Relaxed structures from a DFT study of Ga on Ge's site next to interstitial H in GeO2 (P42/mnm)

They can include metastable forms, forms that only their symmetry keeps from distorting, and reference structures, such as a clean host or a free molecule. Many lattices were held, and may come from another functional. Learned potentials proposed many of the starting structures, and made any amorphous part.

A supercell with the defect (1 Ga, 27 Ge, 1 H and 56 O atoms), relaxed in r2SCAN:
85
Lattice="-4.4116 0 8.6103 -8.8233 -4.4116 0 4.4116 -8.8233 -2.8701" pbc="T T T"
O -5.246 -12.368 -1.431
Ge -2.175 -11.053 -1.444
O -3.562 -9.698 -1.426
O 0.838 -9.693 -1.428
O -0.843 -7.952 -1.442
Ge 2.226 -6.639 -1.427
O 0.87 -5.298 -1.397
O -5.767 -10.166 0.003
O -1.379 -10.157 0.014
Ge -4.431 -8.798 -0.017
Ge -0.007 -8.816 -0.002
O -7.471 -7.481 0.003
O -3.04 -7.503 -0.019
O 1.372 -7.503 0.011
O -5.782 -5.752 -0.011
O -1.335 -5.767 -0.018
Ge -4.416 -4.406 -0.005
Ge -0.003 -4.408 0.014
O -3.044 -3.062 -0.01
O -1.357 -1.337 0.004
O -3.533 -5.31 1.344
O -5.249 -12.357 1.436
Ge -6.616 -11.025 1.437
Ge -2.331 -10.948 1.44
O -3.61 -9.653 1.437
O -0.848 -7.954 1.433
O -5.272 -7.944 1.431
Ge -6.626 -6.605 1.441
Ge -2.215 -6.609 1.418
O -7.974 -5.265 1.43
O 0.844 -5.285 1.437
O -0.851 -3.552 1.438
O -5.26 -3.531 1.391
Ge -2.211 -2.207 1.443
Ga -4.362 -4.486 2.822
O -7.462 -11.902 2.864
O -5.776 -10.155 2.871
O -1.395 -10.134 2.868
Ge -4.437 -8.788 2.884
Ge -0.009 -8.808 2.872
O -7.485 -7.498 2.867
O -3.063 -7.471 2.868
O -5.813 -5.763 2.882
O -1.369 -5.75 2.87
Ge -8.815 -4.41 2.872
Ge -0.001 -4.424 2.87
O -7.453 -3.076 2.884
O -3.012 -3.045 2.887
O -1.336 -1.319 2.868
Ge -6.616 -11.03 4.304
O -7.976 -9.699 4.303
O -3.572 -9.681 4.3
O -9.65 -7.969 4.316
O -0.852 -7.952 4.305
O -5.264 -7.948 4.318
Ge -6.631 -6.621 4.293
Ge -2.214 -6.612 4.314
O -7.982 -5.274 4.311
H -4.548 -2.631 4.325
Ge -2.136 -2.213 4.296
O -3.607 -0.921 4.312
O -3.556 -5.296 4.364
O -5.181 -3.384 4.359
O -7.474 -11.889 5.732
O -5.779 -10.15 5.733
Ge -8.806 -8.845 5.747
Ge -4.409 -8.828 5.743
Ge 0 -8.819 5.737
O -7.459 -7.48 5.738
O -10.186 -5.745 5.739
O -5.778 -5.72 5.725
Ge -8.827 -4.409 5.739
O -7.466 -3.065 5.735
O -3.04 -3.079 5.739
O -3.041 -7.499 5.754
O -1.346 -5.764 5.751
Ge -4.354 -4.481 5.79
O -9.674 -7.955 7.163
Ge -11.039 -6.613 7.177
Ge -6.619 -6.609 7.167
O -7.976 -5.268 7.161
O -5.239 -3.553 7.17
O -9.672 -3.542 7.163
Ge -6.611 -2.202 7.179
O -3.579 -0.867 7.167

A supercell with the defect (1 Ga, 27 Ge, 1 H and 56 O atoms), relaxed in HSE06:
85
Lattice="-4.4116 0 8.6103 -8.8233 -4.4116 0 4.4116 -8.8233 -2.8701" pbc="T T T"
O -5.244 -12.37 -1.431
Ge -2.173 -11.055 -1.444
O -3.564 -9.693 -1.427
O 0.837 -9.689 -1.428
O -0.84 -7.955 -1.441
Ge 2.227 -6.639 -1.426
O 0.868 -5.296 -1.396
O -5.769 -10.168 0.004
O -1.38 -10.162 0.014
Ge -4.432 -8.796 -0.018
Ge -0.007 -8.816 -0.001
O -7.47 -7.478 0.002
O -3.041 -7.498 -0.019
O 1.374 -7.499 0.012
O -5.785 -5.757 -0.013
O -1.338 -5.77 -0.018
Ge -4.416 -4.405 -0.008
Ge -0.004 -4.408 0.015
O -3.042 -3.057 -0.011
O -1.358 -1.34 0.004
O -3.534 -5.307 1.341
O -5.247 -12.36 1.436
Ge -6.616 -11.024 1.437
Ge -2.335 -10.944 1.44
O -3.612 -9.649 1.437
O -0.847 -7.956 1.433
O -5.27 -7.948 1.43
Ge -6.629 -6.607 1.44
Ge -2.216 -6.607 1.418
O -7.976 -5.262 1.43
O 0.84 -5.283 1.437
O -0.85 -3.555 1.437
O -5.26 -3.535 1.386
Ge -2.21 -2.206 1.443
Ga -4.361 -4.49 2.82
O -7.46 -11.897 2.864
O -5.779 -10.157 2.871
O -1.397 -10.137 2.868
Ge -4.438 -8.787 2.884
Ge -0.009 -8.807 2.871
O -7.485 -7.495 2.867
O -3.063 -7.465 2.868
O -5.817 -5.77 2.881
O -1.371 -5.753 2.87
Ge -8.815 -4.41 2.871
Ge -0.002 -4.424 2.87
O -7.453 -3.071 2.884
O -3.007 -3.038 2.886
O -1.336 -1.321 2.869
Ge -6.616 -11.029 4.304
O -7.978 -9.696 4.304
O -3.575 -9.676 4.3
O -9.648 -7.971 4.317
O -5.263 -7.951 4.317
O -0.85 -7.955 4.305
Ge -6.632 -6.622 4.293
Ge -2.215 -6.611 4.314
O -7.983 -5.27 4.31
H -4.548 -2.638 4.332
Ge -2.134 -2.214 4.296
O -3.61 -0.915 4.312
O -3.557 -5.293 4.367
O -5.18 -3.386 4.363
O -7.473 -11.885 5.731
O -5.78 -10.154 5.733
Ge -8.807 -8.845 5.747
Ge -4.409 -8.828 5.743
Ge 0.001 -8.818 5.737
O -7.457 -7.476 5.738
O -10.187 -5.749 5.737
O -5.778 -5.726 5.726
Ge -8.827 -4.409 5.738
O -7.466 -3.058 5.735
O -3.038 -3.075 5.74
O -3.039 -7.495 5.754
O -1.348 -5.767 5.752
Ge -4.354 -4.483 5.793
O -9.673 -7.958 7.163
Ge -11.04 -6.612 7.176
Ge -6.619 -6.609 7.167
O -7.978 -5.265 7.159
O -5.237 -3.557 7.171
O -9.67 -3.545 7.161
Ge -6.611 -2.201 7.179
O -3.581 -0.863 7.166

A supercell with the defect (1 Ga, 27 Ge, 1 H and 56 O atoms), relaxed in PBEsol:
85
Lattice="-4.4116 0 8.6103 -8.8233 -4.4116 0 4.4116 -8.8233 -2.8701" pbc="T T T"
O -5.239 -12.36 -1.431
Ge -2.174 -11.054 -1.444
O -3.569 -9.705 -1.426
O 0.83 -9.7 -1.428
O -0.835 -7.943 -1.443
Ge 2.224 -6.638 -1.427
O 0.862 -5.304 -1.398
O -5.774 -10.16 0.003
O -1.389 -10.149 0.012
Ge -4.431 -8.797 -0.017
Ge -0.01 -8.816 -0.003
O -7.463 -7.486 0.003
O -3.032 -7.509 -0.018
O 1.379 -7.513 0.013
O -1.342 -5.761 -0.017
O -5.789 -5.745 -0.011
Ge -4.416 -4.405 -0.003
Ge -0.003 -4.406 0.013
O -3.037 -3.068 -0.01
O -1.364 -1.331 0.005
O -3.543 -5.313 1.35
O -5.24 -12.349 1.437
Ge -6.615 -11.025 1.437
Ge -2.33 -10.951 1.44
O -3.619 -9.66 1.437
O -5.265 -7.938 1.431
O -0.84 -7.947 1.433
Ge -6.625 -6.604 1.441
Ge -2.216 -6.606 1.419
O -7.981 -5.271 1.43
O 0.837 -5.292 1.435
O -5.251 -3.526 1.395
O -0.844 -3.545 1.438
Ge -2.211 -2.208 1.443
Ga -4.363 -4.481 2.825
O -7.453 -11.913 2.862
O -5.784 -10.149 2.871
O -1.406 -10.125 2.87
Ge -4.437 -8.788 2.884
Ge -0.012 -8.808 2.873
O -7.477 -7.503 2.866
O -3.057 -7.476 2.868
O -5.819 -5.751 2.883
O -1.375 -5.745 2.87
Ge -8.815 -4.409 2.872
Ge 0 -4.425 2.869
O -7.444 -3.084 2.884
O -3.004 -3.054 2.886
O -1.345 -1.31 2.868
Ge -6.616 -11.031 4.303
O -7.982 -9.707 4.302
O -3.58 -9.688 4.3
O -9.639 -7.964 4.316
O -5.257 -7.941 4.318
O -0.845 -7.945 4.306
Ge -6.63 -6.62 4.293
Ge -2.216 -6.61 4.313
O -7.991 -5.283 4.31
H -4.525 -2.582 4.328
Ge -2.13 -2.217 4.295
O -3.631 -0.949 4.312
O -3.566 -5.299 4.358
O -5.162 -3.362 4.355
O -7.468 -11.895 5.732
O -5.787 -10.143 5.733
Ge -8.804 -8.847 5.747
Ge -4.409 -8.829 5.742
Ge 0 -8.819 5.737
O -7.452 -7.485 5.738
O -10.194 -5.736 5.738
O -5.787 -5.709 5.723
Ge -8.826 -4.409 5.74
O -7.456 -3.074 5.736
O -3.028 -3.085 5.739
O -3.035 -7.505 5.753
O -1.354 -5.756 5.751
Ge -4.355 -4.474 5.785
O -9.666 -7.948 7.162
Ge -11.039 -6.613 7.177
Ge -6.619 -6.607 7.167
O -7.983 -5.275 7.163
O -9.664 -3.536 7.164
O -5.232 -3.544 7.169
Ge -6.611 -2.201 7.18
O -3.587 -0.874 7.167

A supercell with the defect (1 Ga, 27 Ge, 1 H and 56 O atoms), relaxed in RPBE:
85
Lattice="-4.4116 0 8.6103 -8.8233 -4.4116 0 4.4116 -8.8233 -2.8701" pbc="T T T"
O -5.234 -12.352 -1.431
Ge -2.174 -11.052 -1.444
O -3.572 -9.714 -1.425
O 0.826 -9.708 -1.428
O -0.83 -7.934 -1.443
Ge 2.226 -6.638 -1.427
O 0.859 -5.312 -1.396
O -5.777 -10.15 0.003
O -1.39 -10.14 0.012
Ge -4.431 -8.795 -0.017
Ge -0.009 -8.815 -0.003
O -7.46 -7.494 0.003
O -3.027 -7.519 -0.019
O 1.384 -7.521 0.013
O -1.343 -5.753 -0.017
O -5.792 -5.737 -0.011
Ge -4.417 -4.404 -0.004
Ge -0.003 -4.405 0.014
O -3.033 -3.076 -0.011
O -1.367 -1.322 0.005
O -3.546 -5.323 1.347
O -5.235 -12.339 1.437
Ge -6.615 -11.024 1.437
Ge -2.33 -10.951 1.44
O -3.623 -9.667 1.437
O -5.261 -7.928 1.431
O -0.836 -7.938 1.434
Ge -6.625 -6.603 1.442
Ge -2.215 -6.608 1.418
O -7.985 -5.279 1.43
O 0.834 -5.3 1.436
O -5.246 -3.515 1.395
O -0.841 -3.537 1.438
Ge -2.212 -2.207 1.443
Ga -4.361 -4.484 2.824
O -7.449 -11.919 2.862
O -5.786 -10.14 2.871
O -1.407 -10.116 2.869
Ge -4.437 -8.787 2.884
Ge -0.009 -8.808 2.872
O -7.473 -7.511 2.866
O -3.054 -7.483 2.868
O -5.824 -5.741 2.883
O -1.379 -5.736 2.87
Ge -8.814 -4.408 2.872
Ge -0.001 -4.424 2.87
O -7.437 -3.094 2.884
O -3.002 -3.061 2.886
O -1.35 -1.301 2.867
Ge -6.615 -11.03 4.303
O -7.985 -9.715 4.302
O -3.583 -9.696 4.299
O -9.637 -7.956 4.317
O -5.252 -7.93 4.319
O -0.841 -7.937 4.305
Ge -6.631 -6.62 4.293
Ge -2.214 -6.611 4.313
O -7.996 -5.291 4.311
H -4.532 -2.598 4.329
Ge -2.132 -2.213 4.295
O -3.625 -0.946 4.312
O -3.569 -5.309 4.361
O -5.167 -3.362 4.356
O -7.464 -11.902 5.731
O -5.791 -10.133 5.732
Ge -8.804 -8.846 5.747
Ge -4.408 -8.828 5.742
Ge 0 -8.819 5.737
O -7.448 -7.493 5.738
O -10.199 -5.727 5.739
O -5.792 -5.699 5.723
Ge -8.826 -4.409 5.74
O -7.451 -3.083 5.735
O -3.027 -3.093 5.739
O -3.029 -7.514 5.753
O -1.357 -5.748 5.751
Ge -4.353 -4.478 5.788
O -9.662 -7.939 7.161
Ge -11.04 -6.613 7.177
Ge -6.618 -6.607 7.167
O -7.987 -5.283 7.163
O -9.66 -3.527 7.163
O -5.228 -3.536 7.168
Ge -6.609 -2.201 7.179
O -3.59 -0.882 7.166

A supercell with the defect (1 Ga, 47 Ge, 1 H and 96 O atoms), relaxed in r2SCAN:
145
Lattice="0 8.8233 8.6103 8.8233 0 -8.6103 0 8.8233 -8.6103" pbc="T T T"
O 7.496 7.5 -14.354
O 7.995 5.265 -12.911
Ge 6.69 6.613 -12.926
O 7.973 9.685 -12.911
Ge 6.617 11.023 -12.915
O 7.477 7.48 -11.481
Ge 4.403 8.83 -11.477
O 5.765 10.156 -11.488
O 7.466 11.883 -11.483
Ge 8.809 13.228 -11.482
O 5.252 7.95 -10.054
O 7.976 9.679 -10.052
O 5.265 12.374 -10.058
O 7.967 5.269 -10.045
Ge 6.618 6.617 -10.046
O 3.556 9.682 -10.044
Ge 6.616 11.025 -10.049
O 7.97 14.096 -10.049
O 7.475 3.062 -8.602
Ge 4.409 4.418 -8.59
Ge 8.821 4.417 -8.607
O 5.763 5.759 -8.607
O 3.064 7.471 -8.613
O 7.47 7.477 -8.614
Ge 0.007 8.815 -8.602
Ge 4.415 8.823 -8.611
O 5.779 10.143 -8.629
O 1.349 10.168 -8.607
O 7.497 11.872 -8.629
Ge 8.822 13.234 -8.615
O 5.299 12.343 -7.266
O 7.971 0.858 -7.175
Ge 6.619 2.198 -7.172
O 5.266 3.55 -7.165
O 3.556 5.271 -7.166
O 7.965 5.273 -7.17
Ge 2.206 6.62 -7.174
Ge 6.616 6.62 -7.174
O 0.862 7.962 -7.176
O 5.266 7.965 -7.175
O 3.557 9.681 -7.178
O 7.962 9.689 -7.188
Ge 2.205 11.035 -7.17
Ge 6.61 11.039 -7.193
O 7.978 14.094 -7.179
Ge 6.615 15.44 -7.169
Ge 8.796 8.848 -5.759
Ga 4.463 13.164 -5.792
O 5.765 1.332 -5.733
O 3.059 3.06 -5.739
O 7.466 3.06 -5.738
Ge 4.413 4.409 -5.733
Ge 8.815 4.405 -5.739
O 1.354 5.758 -5.74
O 5.761 5.761 -5.738
O 3.063 7.477 -5.739
O 7.465 7.483 -5.741
Ge 0.009 8.831 -5.74
Ge 4.413 8.833 -5.741
O 1.34 10.158 -5.743
O 5.758 10.183 -5.743
O 3.02 11.879 -5.73
O 7.465 11.895 -5.742
O 5.808 14.608 -5.726
O 3.556 0.857 -4.306
Ge 2.201 2.208 -4.304
O 5.266 3.548 -4.305
O 3.557 5.267 -4.305
O 7.966 5.277 -4.306
Ge 2.208 6.619 -4.305
Ge 6.609 6.623 -4.304
O 0.86 7.967 -4.3
O 5.267 7.972 -4.306
O 3.559 9.685 -4.301
O 7.955 9.696 -4.306
Ge 2.204 11.026 -4.317
Ge 6.608 11.041 -4.298
O 0.842 12.375 -4.303
O 3.637 14.259 -4.253
H 4.27 15.011 -4.288
O 5.223 16.728 -4.299
O 5.275 12.361 -4.248
O 3.057 3.058 -2.871
Ge 0.011 4.403 -2.863
Ge 4.412 4.409 -2.87
O 1.354 5.758 -2.871
O 5.762 5.763 -2.871
O 3.063 7.477 -2.872
O 7.466 7.484 -2.867
Ge 0.01 8.832 -2.871
Ge 4.413 8.826 -2.868
Ge 8.796 8.847 -2.857
O 1.362 10.182 -2.872
O 5.773 10.162 -2.855
O 3.053 11.925 -2.884
O 7.484 11.882 -2.856
O 1.345 14.581 -2.877
O 5.783 14.571 -2.873
O 3.019 16.325 -2.875
Ge 4.47 13.171 -2.821
Ge 2.204 2.205 -1.429
O 0.857 3.554 -1.429
O 3.556 5.27 -1.446
Ge 2.208 6.618 -1.438
Ge 6.615 6.62 -1.431
O 0.859 7.968 -1.442
O 5.262 7.968 -1.432
O 3.56 9.698 -1.439
O 7.967 9.683 -1.42
Ge 2.207 11.04 -1.437
Ge 6.631 11.018 -1.423
O 0.861 12.386 -1.442
O 5.281 12.357 -1.393
O 3.577 14.089 -1.438
Ge 2.209 15.439 -1.435
O 0.846 16.786 -1.438
O 3.052 3.061 -0.003
Ge 4.408 4.417 -0.005
O 1.336 5.771 -0.007
O 5.769 5.766 -0.005
O 3.048 7.495 -0.009
O 7.472 7.479 0.006
Ge 0.008 8.818 -0.005
Ge 4.406 8.825 -0.001
O 1.353 10.175 -0.004
O 5.765 10.164 0.009
O 3.06 11.893 0.001
O 1.359 14.578 -0.005
O 0.848 3.559 1.436
O 3.552 5.287 1.391
Ge 2.229 6.594 1.426
O 0.851 7.964 1.439
O 5.254 7.963 1.439
O 3.553 9.684 1.436
Ge 2.204 11.028 1.434
O 0.859 12.375 1.431
O 1.352 5.752 2.882
O 3.034 7.481 2.884
Ge 4.404 8.824 2.868
O 1.345 10.171 2.87
Ge 0.004 13.226 2.864
Ge 2.074 6.692 4.307
O 0.804 7.997 4.304
O 0.857 12.371 4.305
O 1.345 10.169 5.743
